Relaxed structures from a DFT study of C substituting for Si at the (103)[010] symmetric tilt grain boundary in C11b WSi2

They can include metastable forms and reference structures, such as a clean host or a free molecule. Learned potentials proposed many of the starting structures, and made any amorphous part.

A periodic cell (CSi139W70), relaxed in r2SCAN with the first 15 atoms held:
210
Lattice="8.029 -6.1993 0 8.029 6.1993 0 0 0 28.3494" pbc="T T T"
Si 8.029 -5.702 0
W 6.423 -3.681 0
W 9.635 -3.681 0
Si 4.817 -1.635 0
Si 8.029 -1.635 0
Si 11.241 -1.635 0
Si 3.212 0.497 0
Si 6.423 0.497 0
Si 9.635 0.497 0
Si 12.846 0.497 0
W 4.817 2.518 0
W 8.029 2.518 0
W 11.241 2.518 0
Si 6.423 4.564 0
Si 9.635 4.564 0
Si 8.029 -4.106 2.027
Si 3.212 -2.025 2.026
Si 6.423 -2.025 2.026
Si 9.635 -2.025 2.026
Si 12.847 -2.025 2.026
W 1.607 0.031 2.033
W 4.818 0.032 2.036
W 8.029 0.032 2.036
W 11.24 0.032 2.036
W 14.451 0.031 2.033
Si 3.212 2.093 2.028
Si 6.423 2.093 2.029
Si 9.635 2.093 2.029
Si 12.847 2.093 2.028
Si 8.03 4.174 2.025
W 4.818 -2.451 4.044
W 8.029 -2.45 4.043
W 11.24 -2.451 4.044
Si 3.213 -0.397 4.046
Si 6.424 -0.396 4.046
Si 9.634 -0.396 4.046
Si 12.845 -0.397 4.046
W 6.424 3.748 4.045
W 9.635 3.748 4.045
Si 8.029 5.803 4.045
Si 6.423 -4.512 4.059
Si 9.636 -4.512 4.059
Si 4.818 1.688 4.061
Si 8.029 1.689 4.061
Si 11.241 1.688 4.061
W 8.029 -4.945 6.054
Si 6.423 -2.884 6.062
Si 9.635 -2.884 6.062
Si 1.608 -0.799 6.078
Si 4.821 -0.805 6.082
Si 8.029 -0.804 6.082
Si 11.237 -0.805 6.082
Si 14.451 -0.799 6.078
W 3.217 1.255 6.061
W 6.425 1.259 6.067
W 9.633 1.259 6.067
W 12.841 1.255 6.061
Si 4.816 3.316 6.063
Si 8.029 3.32 6.065
Si 11.242 3.316 6.063
Si 4.83 -3.303 8.112
Si 8.029 -3.3 8.098
Si 11.229 -3.303 8.112
W 3.219 -1.239 8.079
W 6.428 -1.226 8.083
W 9.631 -1.226 8.083
W 12.84 -1.239 8.079
Si 1.605 0.826 8.084
Si 4.82 0.825 8.086
Si 8.029 0.824 8.09
Si 11.238 0.825 8.086
Si 14.452 0.826 8.084
Si 6.421 2.905 8.105
Si 9.637 2.905 8.105
W 8.029 4.975 8.091
Si 8.029 -5.675 10.124
W 6.384 -3.714 10.057
W 9.674 -3.714 10.057
Si 4.818 -1.667 10.112
Si 8.029 -1.724 10.134
Si 11.24 -1.667 10.112
Si 3.21 0.414 10.107
Si 6.429 0.409 10.121
Si 9.629 0.409 10.121
Si 12.848 0.414 10.107
W 4.825 2.466 10.123
W 8.029 2.487 10.116
W 11.233 2.466 10.123
Si 6.423 4.544 10.091
Si 9.634 4.544 10.091
Si 3.202 -2.061 12.139
Si 6.484 -2.127 12.14
Si 9.573 -2.126 12.14
Si 12.856 -2.062 12.139
W 1.6 -0.01 12.069
W 4.824 -0.02 12.131
W 8.029 0.007 12.124
W 11.234 -0.02 12.132
W 14.459 -0.01 12.07
Si 3.158 2.047 12.124
Si 12.899 2.047 12.124
Si 6.414 2.05 12.143
Si 9.644 2.05 12.143
Si 8.029 4.128 12.155
C 8.029 -5.171 13.206
Si 6.451 -4.57 14.198
Si 9.606 -4.57 14.197
W 4.824 -2.515 14.176
W 8.029 -2.498 14.219
W 11.234 -2.514 14.176
Si 3.194 -0.466 14.155
Si 6.439 -0.492 14.158
Si 9.619 -0.492 14.158
Si 12.863 -0.466 14.155
Si 4.805 1.648 14.161
Si 11.253 1.648 14.161
Si 8.029 1.653 14.171
W 6.435 3.716 14.19
W 9.622 3.716 14.19
Si 8.029 5.711 14.338
Si 8.029 -4.159 16.245
Si 3.212 -2.068 16.2
Si 6.424 -2.075 16.206
Si 9.634 -2.075 16.206
Si 12.845 -2.068 16.2
W 4.815 -0.014 16.212
W 8.029 -0.01 16.221
W 11.244 -0.014 16.213
Si 3.222 2.047 16.218
Si 6.421 2.039 16.196
Si 9.637 2.039 16.196
Si 12.835 2.047 16.218
W 1.613 -0.011 16.271
W 14.446 -0.011 16.271
Si 8.029 4.109 16.252
W 6.421 -3.728 18.248
W 9.637 -3.728 18.248
Si 4.819 -1.67 18.24
Si 8.029 -1.669 18.243
Si 11.239 -1.67 18.24
Si 3.223 0.412 18.239
Si 6.423 0.415 18.225
Si 9.635 0.415 18.225
Si 12.835 0.412 18.239
W 4.819 2.47 18.236
W 8.029 2.469 18.244
W 11.238 2.47 18.236
Si 8.029 -5.791 18.251
Si 6.417 4.529 18.26
Si 9.641 4.529 18.26
Si 4.815 -3.297 20.249
Si 11.242 -3.297 20.249
Si 8.029 -3.297 20.25
W 3.217 -1.237 20.266
W 6.423 -1.236 20.26
W 9.635 -1.236 20.26
W 12.841 -1.237 20.266
Si 1.607 0.823 20.272
Si 4.82 0.823 20.268
Si 8.029 0.821 20.267
Si 11.238 0.823 20.268
Si 14.451 0.822 20.272
Si 6.424 2.901 20.251
Si 9.634 2.901 20.251
W 8.029 4.962 20.271
W 8.029 -4.944 22.283
Si 6.423 -2.884 22.29
Si 9.635 -2.884 22.29
Si 1.607 -0.804 22.274
Si 4.819 -0.804 22.273
Si 8.029 -0.804 22.27
Si 11.239 -0.804 22.273
Si 14.451 -0.804 22.274
W 3.213 1.255 22.282
W 6.423 1.255 22.282
W 9.634 1.255 22.282
W 12.844 1.255 22.282
Si 4.817 3.316 22.293
Si 8.029 3.315 22.294
Si 11.241 3.316 22.292
Si 6.423 -4.511 24.292
Si 9.635 -4.511 24.292
W 4.818 -2.451 24.303
W 8.029 -2.451 24.302
W 11.24 -2.451 24.303
Si 3.212 -0.396 24.306
Si 6.424 -0.396 24.305
Si 9.634 -0.396 24.306
Si 12.846 -0.396 24.306
Si 4.818 1.688 24.292
Si 8.029 1.688 24.292
Si 11.24 1.688 24.292
W 6.423 3.748 24.304
W 9.635 3.748 24.304
Si 8.029 5.803 24.307
Si 8.029 -4.105 26.325
Si 3.212 -2.024 26.327
Si 6.423 -2.024 26.327
Si 9.635 -2.024 26.327
Si 12.846 -2.024 26.327
W 1.605 0.032 26.311
W 4.816 0.032 26.311
W 8.028 0.032 26.311
W 11.24 0.032 26.311
W 14.451 0.032 26.311
Si 3.211 2.094 26.325
Si 6.423 2.094 26.325
Si 9.635 2.094 26.325
Si 12.847 2.094 26.325
Si 8.029 4.175 26.327

A periodic cell (CSi139W70), relaxed in r2SCAN with the first 15 atoms held:
210
Lattice="8.029 -6.1993 0 8.029 6.1993 0 0 0 28.3494" pbc="T T T"
Si 8.029 -5.702 0
W 6.423 -3.681 0
W 9.635 -3.681 0
Si 4.817 -1.635 0
Si 8.029 -1.635 0
Si 11.241 -1.635 0
Si 3.212 0.497 0
Si 6.423 0.497 0
Si 9.635 0.497 0
Si 12.846 0.497 0
W 4.817 2.518 0
W 8.029 2.518 0
W 11.241 2.518 0
Si 6.423 4.564 0
Si 9.635 4.564 0
Si 8.03 -4.103 2.025
Si 3.212 -2.02 2.023
Si 6.424 -2.02 2.022
Si 9.635 -2.021 2.022
Si 12.846 -2.021 2.022
W 1.605 0.035 2.04
W 4.816 0.036 2.038
W 8.028 0.036 2.038
W 11.24 0.036 2.038
W 14.452 0.036 2.038
Si 3.211 2.097 2.026
Si 6.423 2.097 2.025
Si 9.635 2.098 2.025
Si 12.847 2.097 2.025
Si 8.029 4.179 2.022
W 4.818 -2.445 4.046
W 8.03 -2.445 4.046
W 11.239 -2.445 4.046
Si 3.211 -0.39 4.045
Si 6.424 -0.39 4.043
Si 9.635 -0.39 4.042
Si 12.846 -0.39 4.043
W 6.422 3.755 4.046
W 9.635 3.755 4.047
Si 8.029 5.81 4.045
Si 6.425 -4.505 4.057
Si 9.635 -4.506 4.061
Si 4.816 1.694 4.057
Si 8.028 1.695 4.056
Si 11.242 1.696 4.056
W 8.03 -4.935 6.071
Si 6.428 -2.875 6.056
Si 9.635 -2.876 6.062
Si 1.606 -0.793 6.08
Si 4.82 -0.794 6.077
Si 8.03 -0.796 6.076
Si 11.24 -0.796 6.077
Si 14.45 -0.793 6.077
W 3.21 1.264 6.071
W 6.422 1.264 6.063
W 9.635 1.265 6.066
W 12.847 1.264 6.063
Si 4.812 3.325 6.056
Si 8.027 3.327 6.055
Si 11.242 3.327 6.055
Si 4.84 -3.277 8.083
Si 8.029 -3.288 8.111
Si 11.241 -3.288 8.112
W 3.214 -1.221 8.086
W 6.425 -1.226 8.082
W 9.635 -1.223 8.091
W 12.844 -1.226 8.082
Si 1.605 0.84 8.092
Si 4.82 0.832 8.088
Si 8.023 0.835 8.07
Si 11.246 0.835 8.07
Si 14.449 0.832 8.088
Si 6.401 2.923 8.083
Si 9.635 2.918 8.083
W 8.026 4.978 8.086
Si 8.018 -5.766 10.131
W 6.415 -3.728 10.112
W 9.635 -3.706 10.129
Si 4.83 -1.656 10.106
Si 8.028 -1.666 10.12
Si 11.241 -1.666 10.12
Si 3.223 0.433 10.131
Si 6.444 0.416 10.125
Si 9.635 0.422 10.086
Si 12.825 0.416 10.125
W 4.826 2.472 10.112
W 8.014 2.5 10.075
W 11.255 2.5 10.075
Si 6.41 4.543 10.106
Si 9.634 4.581 10.081
Si 9.635 2.323 11.86
Si 6.456 -2.063 12.148
Si 12.813 -2.063 12.148
Si 3.255 -2.041 12.146
W 1.606 -0.006 12.135
W 4.832 -0.015 12.132
W 8.035 0.001 12.078
W 11.235 0.001 12.078
W 14.437 -0.015 12.132
Si 7.985 4.158 12.146
Si 8.03 -4.144 12.157
Si 6.428 2.032 12.165
Si 12.841 2.032 12.165
Si 3.211 2.055 12.157
Si 9.635 -2.038 12.261
C 9.635 1.196 13.282
Si 9.635 -4.552 14.185
Si 6.433 -4.548 14.178
W 4.793 -2.53 14.172
W 8.008 -2.545 14.183
W 11.262 -2.545 14.183
Si 3.205 -0.496 14.184
Si 6.479 -0.505 14.18
Si 12.79 -0.505 14.18
Si 4.808 1.651 14.178
W 6.447 3.67 14.172
W 9.635 3.662 14.151
Si 8.035 5.703 14.184
Si 8.054 1.536 14.297
Si 11.215 1.536 14.297
Si 9.635 -1.99 16.115
Si 8.043 -4.154 16.202
Si 3.209 -2.101 16.21
Si 6.435 -2.082 16.211
Si 12.835 -2.082 16.211
W 1.606 -0.042 16.223
W 4.804 -0.035 16.205
W 14.467 -0.035 16.205
Si 3.198 2.046 16.202
Si 6.394 2.034 16.23
Si 12.875 2.035 16.23
Si 8.031 4.099 16.21
W 7.97 -0.009 16.306
W 11.3 -0.009 16.306
Si 9.635 1.987 16.254
Si 8.028 -5.796 18.222
W 6.42 -3.748 18.242
W 9.635 -3.733 18.227
Si 4.813 -1.683 18.241
Si 8.036 -1.689 18.241
Si 11.234 -1.689 18.241
Si 3.213 0.403 18.222
Si 6.428 0.39 18.236
Si 9.635 0.381 18.245
Si 12.842 0.39 18.236
W 4.822 2.451 18.242
Si 6.428 4.516 18.241
Si 9.635 4.515 18.243
W 8.033 2.463 18.254
W 11.237 2.463 18.254
Si 4.82 -3.31 20.248
Si 8.03 -3.307 20.246
Si 11.24 -3.307 20.246
Si 6.421 2.89 20.248
W 6.417 -1.25 20.268
W 9.635 -1.252 20.276
W 3.211 -1.244 20.263
W 12.853 -1.25 20.267
Si 1.606 0.815 20.259
Si 4.816 0.811 20.264
Si 8.028 0.808 20.27
Si 11.242 0.808 20.27
Si 14.454 0.811 20.264
Si 9.635 2.889 20.251
W 8.03 4.955 20.263
W 8.03 -4.954 22.281
Si 6.423 -2.894 22.29
Si 9.635 -2.894 22.291
Si 1.606 -0.812 22.268
Si 4.817 -0.815 22.27
Si 8.028 -0.816 22.271
Si 11.242 -0.816 22.271
Si 14.453 -0.815 22.269
W 3.21 1.245 22.281
W 6.422 1.245 22.284
W 9.635 1.245 22.286
W 12.847 1.245 22.284
Si 4.818 3.305 22.29
Si 8.029 3.306 22.289
Si 11.24 3.306 22.289
Si 6.424 -4.519 24.29
Si 9.635 -4.518 24.29
W 4.817 -2.458 24.304
W 8.028 -2.459 24.306
W 11.241 -2.459 24.305
Si 3.211 -0.403 24.303
Si 6.423 -0.403 24.305
Si 9.635 -0.404 24.305
Si 12.847 -0.403 24.305
Si 4.817 1.681 24.29
Si 8.028 1.68 24.29
Si 11.242 1.68 24.29
W 6.424 3.741 24.304
W 9.635 3.741 24.303
Si 8.029 5.796 24.304
Si 8.029 -4.111 26.322
Si 3.212 -2.029 26.324
Si 6.423 -2.029 26.325
Si 9.635 -2.029 26.325
Si 12.847 -2.029 26.324
W 1.606 0.027 26.313
W 4.817 0.028 26.312
W 8.029 0.028 26.314
W 11.24 0.028 26.314
W 14.452 0.027 26.312
Si 3.212 2.089 26.322
Si 6.423 2.089 26.322
Si 9.635 2.089 26.322
Si 12.847 2.089 26.322
Si 8.029 4.171 26.324

A periodic cell (CSi139W70), relaxed in r2SCAN with the first 15 atoms held:
210
Lattice="8.029 -6.1993 0 8.029 6.1993 0 0 0 28.3494" pbc="T T T"
Si 8.029 -5.702 0
W 6.423 -3.681 0
W 9.635 -3.681 0
Si 4.817 -1.635 0
Si 8.029 -1.635 0
Si 11.241 -1.635 0
Si 3.212 0.497 0
Si 6.423 0.497 0
Si 9.635 0.497 0
Si 12.846 0.497 0
W 4.817 2.518 0
W 8.029 2.518 0
W 11.241 2.518 0
Si 6.423 4.564 0
Si 9.635 4.564 0
Si 8.029 -4.107 2.031
Si 3.212 -2.024 2.03
Si 6.423 -2.024 2.029
Si 9.635 -2.024 2.029
Si 12.847 -2.024 2.029
W 1.606 0.031 2.047
W 4.817 0.031 2.047
W 8.029 0.031 2.047
W 11.241 0.031 2.047
W 14.452 0.031 2.047
Si 3.212 2.092 2.031
Si 6.423 2.092 2.031
Si 9.635 2.092 2.031
Si 12.847 2.092 2.031
Si 8.029 4.175 2.03
Si 6.424 -4.513 4.069
Si 9.635 -4.513 4.069
W 4.817 -2.453 4.059
W 8.029 -2.453 4.058
W 11.241 -2.453 4.059
Si 3.211 -0.397 4.055
Si 6.423 -0.397 4.055
Si 9.635 -0.397 4.054
Si 12.847 -0.397 4.055
Si 4.817 1.687 4.069
Si 8.029 1.687 4.069
Si 11.241 1.687 4.069
W 6.424 3.746 4.059
W 9.635 3.746 4.059
Si 8.03 5.803 4.055
W 8.029 -4.947 6.086
Si 6.423 -2.886 6.072
Si 9.635 -2.886 6.072
Si 1.606 -0.807 6.095
Si 4.817 -0.806 6.093
Si 8.029 -0.806 6.092
Si 11.241 -0.806 6.092
Si 14.453 -0.806 6.093
W 3.211 1.253 6.086
W 6.422 1.253 6.085
W 9.635 1.252 6.085
W 12.847 1.253 6.085
Si 4.817 3.313 6.072
Si 8.029 3.313 6.073
Si 11.241 3.314 6.074
Si 4.82 -3.301 8.121
Si 8.029 -3.303 8.12
Si 11.241 -3.303 8.12
W 3.211 -1.24 8.11
W 6.423 -1.239 8.107
W 9.635 -1.242 8.107
W 12.847 -1.239 8.107
Si 1.605 0.818 8.1
Si 4.814 0.819 8.101
Si 8.028 0.82 8.096
Si 11.241 0.82 8.097
Si 14.454 0.819 8.101
Si 6.421 2.898 8.121
Si 9.635 2.9 8.119
W 8.03 4.959 8.11
Si 8.033 -5.788 10.145
W 6.428 -3.734 10.136
W 9.634 -3.737 10.135
Si 4.819 -1.675 10.122
Si 8.027 -1.677 10.119
Si 11.241 -1.677 10.119
Si 3.206 0.411 10.146
Si 6.421 0.412 10.133
Si 9.634 0.413 10.128
Si 12.847 0.412 10.133
W 4.812 2.465 10.136
W 8.028 2.467 10.13
W 11.241 2.467 10.13
Si 6.421 4.525 10.122
Si 9.634 4.537 10.133
Si 9.634 -2.068 12.133
W 4.809 -0.015 12.146
W 8.025 -0.017 12.138
W 11.244 -0.017 12.138
W 14.46 -0.015 12.146
Si 8.072 -4.173 12.195
Si 3.21 -2.079 12.154
Si 6.434 -2.083 12.158
Si 12.835 -2.083 12.158
W 1.606 -0.027 12.16
Si 3.167 2.026 12.196
Si 6.415 2.04 12.154
Si 9.634 2.039 12.151
Si 12.854 2.04 12.154
Si 8.03 4.121 12.154
Si 6.433 -4.543 14.175
C 9.635 -4.297 14.175
W 4.829 -2.501 14.175
W 8.086 -2.55 14.175
W 11.183 -2.55 14.175
Si 3.217 -0.472 14.175
Si 6.422 -0.48 14.175
Si 9.634 -0.482 14.175
Si 12.847 -0.48 14.175
Si 8.031 1.649 14.175
Si 11.238 1.649 14.175
Si 4.808 1.656 14.175
W 6.411 3.698 14.175
W 9.635 3.692 14.175
Si 8.023 5.727 14.175
Si 8.073 -4.173 16.154
Si 3.21 -2.079 16.196
Si 6.434 -2.083 16.192
Si 9.635 -2.068 16.217
Si 12.835 -2.083 16.192
W 1.606 -0.027 16.19
W 4.81 -0.015 16.203
W 8.026 -0.017 16.211
W 11.244 -0.017 16.211
W 14.461 -0.015 16.203
Si 3.168 2.026 16.154
Si 6.415 2.04 16.196
Si 9.634 2.039 16.198
Si 12.854 2.04 16.196
Si 8.03 4.121 16.196
Si 8.034 -5.788 18.204
W 6.428 -3.734 18.214
W 9.635 -3.737 18.215
Si 4.819 -1.675 18.228
Si 8.027 -1.677 18.231
Si 11.242 -1.677 18.23
Si 3.207 0.411 18.204
Si 6.422 0.412 18.217
Si 9.635 0.413 18.221
Si 12.848 0.412 18.217
W 4.812 2.465 18.214
W 8.028 2.467 18.22
W 11.241 2.466 18.22
Si 6.421 4.524 18.228
Si 9.635 4.536 18.217
Si 4.82 -3.301 20.228
Si 8.029 -3.303 20.23
Si 11.241 -3.303 20.23
W 3.211 -1.24 20.24
W 6.423 -1.239 20.243
W 9.635 -1.242 20.243
W 12.847 -1.239 20.243
Si 1.606 0.818 20.25
Si 4.815 0.819 20.249
Si 14.455 0.819 20.248
Si 6.421 2.898 20.228
Si 9.635 2.9 20.23
W 8.03 4.959 20.24
Si 8.028 0.82 20.253
Si 11.241 0.82 20.253
W 8.029 -4.947 22.264
Si 6.423 -2.886 22.277
Si 9.635 -2.886 22.278
Si 1.606 -0.807 22.255
Si 4.817 -0.806 22.256
Si 8.029 -0.806 22.258
Si 11.241 -0.806 22.258
Si 14.453 -0.806 22.256
W 3.211 1.253 22.264
W 6.422 1.253 22.264
W 9.634 1.252 22.265
W 12.847 1.253 22.264
Si 4.817 3.314 22.277
Si 8.029 3.314 22.276
Si 11.241 3.314 22.276
Si 6.424 -4.512 24.28
Si 9.635 -4.512 24.281
W 4.817 -2.453 24.29
W 8.029 -2.453 24.291
W 11.241 -2.453 24.291
Si 3.211 -0.396 24.294
Si 6.423 -0.396 24.295
Si 9.635 -0.396 24.296
Si 12.847 -0.396 24.295
Si 4.817 1.687 24.28
Si 8.029 1.687 24.28
Si 11.241 1.687 24.28
W 6.423 3.747 24.291
W 9.635 3.746 24.29
Si 8.029 5.803 24.294
Si 8.029 -4.107 26.318
Si 3.212 -2.024 26.32
Si 6.423 -2.024 26.32
Si 9.635 -2.024 26.32
Si 12.847 -2.024 26.32
W 1.605 0.031 26.302
W 4.816 0.031 26.302
W 8.028 0.031 26.302
W 11.24 0.031 26.303
W 14.452 0.031 26.302
Si 3.212 2.092 26.318
Si 6.423 2.092 26.318
Si 9.635 2.092 26.318
Si 12.847 2.092 26.318
Si 8.029 4.176 26.32

A slab (CSi139W70), relaxed in r2SCAN with the first 15 atoms held:
210
Lattice="8.029 -6.1993 0 8.029 6.1993 0 0 0 39.41" pbc="T T F"
Si 8.028 -5.709 20.717
W 6.422 -3.69 20.716
W 9.634 -3.69 20.716
Si 4.816 -1.646 20.717
Si 8.028 -1.646 20.717
Si 11.24 -1.646 20.717
Si 3.211 0.49 20.717
Si 6.422 0.49 20.717
Si 9.634 0.49 20.717
Si 12.845 0.49 20.717
W 4.816 2.509 20.716
W 8.028 2.509 20.716
W 11.24 2.509 20.716
Si 6.422 4.553 20.717
Si 9.634 4.553 20.717
Si 3.216 -0.507 6.494
Si 6.427 -0.507 6.494
Si 9.639 -0.507 6.494
Si 12.85 -0.507 6.494
Si 8.033 5.692 6.494
Si 6.419 -4.493 6.585
Si 9.631 -4.493 6.585
Si 4.813 1.706 6.585
Si 8.025 1.707 6.585
Si 11.236 1.706 6.585
W 4.82 -2.531 6.667
W 8.032 -2.531 6.667
W 11.243 -2.531 6.667
W 6.426 3.669 6.667
W 9.638 3.669 6.667
W 1.606 -0.009 8.549
W 4.818 -0.009 8.549
W 8.029 -0.009 8.548
W 11.241 -0.009 8.549
W 14.452 -0.009 8.549
Si 8.03 -4.151 8.562
Si 3.213 -2.096 8.56
Si 6.424 -2.096 8.56
Si 9.636 -2.096 8.56
Si 12.848 -2.096 8.56
Si 3.212 2.049 8.562
Si 6.424 2.049 8.562
Si 9.636 2.049 8.562
Si 12.847 2.049 8.562
Si 8.03 4.103 8.56
Si 8.029 -5.788 10.57
W 6.423 -3.729 10.617
W 9.635 -3.729 10.617
Si 4.818 -1.665 10.595
Si 8.029 -1.665 10.595
Si 11.241 -1.665 10.595
Si 3.212 0.412 10.57
Si 6.424 0.412 10.57
Si 9.635 0.411 10.57
Si 12.847 0.412 10.57
W 4.817 2.471 10.617
W 8.029 2.471 10.617
W 11.241 2.471 10.617
Si 6.424 4.534 10.595
Si 9.635 4.534 10.595
Si 4.818 -3.306 12.606
Si 8.029 -3.306 12.606
Si 11.241 -3.306 12.606
W 3.212 -1.243 12.619
W 6.423 -1.243 12.619
W 9.635 -1.243 12.619
W 12.847 -1.243 12.619
Si 1.606 0.816 12.619
Si 4.817 0.816 12.619
Si 8.029 0.816 12.619
Si 11.241 0.816 12.619
Si 14.452 0.816 12.619
Si 6.423 2.893 12.606
Si 9.635 2.893 12.606
W 8.029 4.956 12.619
W 8.029 -4.952 14.644
Si 6.423 -2.892 14.649
Si 9.635 -2.892 14.649
Si 1.606 -0.811 14.627
Si 4.817 -0.811 14.627
Si 8.029 -0.811 14.627
Si 11.241 -0.811 14.627
Si 14.452 -0.811 14.627
W 3.212 1.247 14.644
W 6.423 1.247 14.644
W 9.635 1.247 14.644
W 12.846 1.247 14.644
Si 4.817 3.308 14.649
Si 8.029 3.308 14.649
Si 11.241 3.308 14.649
Si 6.423 -4.521 16.651
Si 9.634 -4.521 16.652
W 4.817 -2.46 16.666
W 8.029 -2.46 16.666
W 11.24 -2.46 16.666
Si 3.211 -0.406 16.667
Si 6.423 -0.406 16.667
Si 9.635 -0.405 16.667
Si 12.846 -0.405 16.667
Si 4.817 1.678 16.652
Si 8.029 1.678 16.652
Si 11.241 1.678 16.652
W 6.423 3.739 16.666
W 9.635 3.739 16.666
Si 8.028 5.794 16.667
Si 8.028 -4.114 18.689
Si 3.211 -2.034 18.691
Si 6.423 -2.033 18.691
Si 9.634 -2.033 18.691
Si 12.846 -2.034 18.69
W 1.604 0.024 18.677
W 4.816 0.023 18.678
W 8.029 0.023 18.677
W 11.241 0.024 18.678
W 14.451 0.024 18.676
Si 3.211 2.085 18.689
Si 6.423 2.085 18.689
Si 9.634 2.085 18.689
Si 12.846 2.086 18.688
Si 8.028 4.166 18.69
Si 8.029 -4.116 22.748
Si 3.211 -2.036 22.748
Si 6.421 -2.037 22.747
Si 9.634 -2.036 22.747
Si 12.844 -2.035 22.747
W 14.45 0.022 22.749
Si 3.211 2.084 22.749
Si 6.422 2.084 22.749
Si 9.632 2.084 22.749
Si 12.844 2.083 22.748
Si 8.028 4.164 22.747
W 1.607 0.022 22.752
W 4.816 0.023 22.755
W 8.025 0.023 22.752
W 11.236 0.022 22.751
Si 6.422 -4.521 24.782
Si 9.637 -4.522 24.785
W 4.816 -2.461 24.764
W 8.028 -2.461 24.763
W 11.24 -2.461 24.764
Si 3.212 -0.405 24.77
Si 6.422 -0.406 24.771
Si 9.631 -0.406 24.768
Si 12.843 -0.406 24.767
Si 4.817 1.679 24.786
Si 8.027 1.68 24.786
Si 11.237 1.679 24.782
W 6.422 3.739 24.765
W 9.632 3.738 24.764
Si 8.03 5.795 24.768
W 8.033 -4.951 26.778
Si 6.425 -2.896 26.792
Si 9.635 -2.894 26.793
Si 1.612 -0.813 26.81
Si 4.818 -0.817 26.813
Si 8.027 -0.818 26.812
Si 11.233 -0.815 26.805
Si 14.453 -0.807 26.802
W 3.219 1.247 26.794
W 6.421 1.249 26.798
W 9.628 1.248 26.788
W 12.838 1.248 26.778
Si 4.816 3.308 26.792
Si 8.024 3.312 26.795
Si 11.236 3.308 26.793
Si 4.808 -3.291 28.83
Si 8.032 -3.309 28.849
W 3.212 -1.239 28.8
W 6.424 -1.242 28.801
W 9.633 -1.245 28.797
W 12.842 -1.231 28.792
Si 1.603 0.831 28.819
Si 4.824 0.819 28.83
Si 8.026 0.82 28.827
Si 11.226 0.833 28.804
Si 14.454 0.836 28.802
Si 6.427 2.909 28.85
Si 9.624 2.912 28.84
W 8.027 4.976 28.801
Si 11.243 -3.309 28.858
W 6.382 -3.726 30.807
W 9.684 -3.723 30.825
Si 11.266 -1.665 30.838
Si 9.628 0.381 30.846
Si 12.795 0.437 30.806
W 11.198 2.476 30.835
Si 6.427 4.6 30.834
Si 8.075 -5.741 30.88
Si 4.822 -1.688 30.895
Si 8.016 -1.735 30.896
Si 3.23 0.368 30.862
Si 6.45 0.376 30.873
W 4.838 2.485 30.904
W 8.007 2.491 30.855
Si 9.621 4.531 30.882
W 14.393 0.228 32.685
Si 9.694 -2.011 32.815
Si 12.919 -1.962 32.827
W 1.614 -0.077 32.754
W 8.074 -0.084 32.765
W 4.847 -0.035 32.76
W 11.275 -0.041 32.757
Si 6.482 -2.063 32.939
Si 3.214 -2.004 32.915
Si 3.187 1.955 32.875
Si 9.649 1.964 32.901
Si 7.884 4.248 32.858
Si 6.486 2 32.951
C 6.287 -3.9 33.054
Si 12.43 2.077 33.204
